Relaxed crystal structures

Th3Zn2Sn4 (I-42d), relaxed in r2SCAN:
{"group": "I-42d", "cell": {"a": 9.741, "c": 9.897}, "sites": [["Th", "4a", 0, 0, 0], ["Th", "8d", 0.3866, 0.25, 0.125], ["Zn", "8d", 0.8764, 0.25, 0.125], ["Sn", "16e", 0.0823, 0.3349, 0.9519]]}
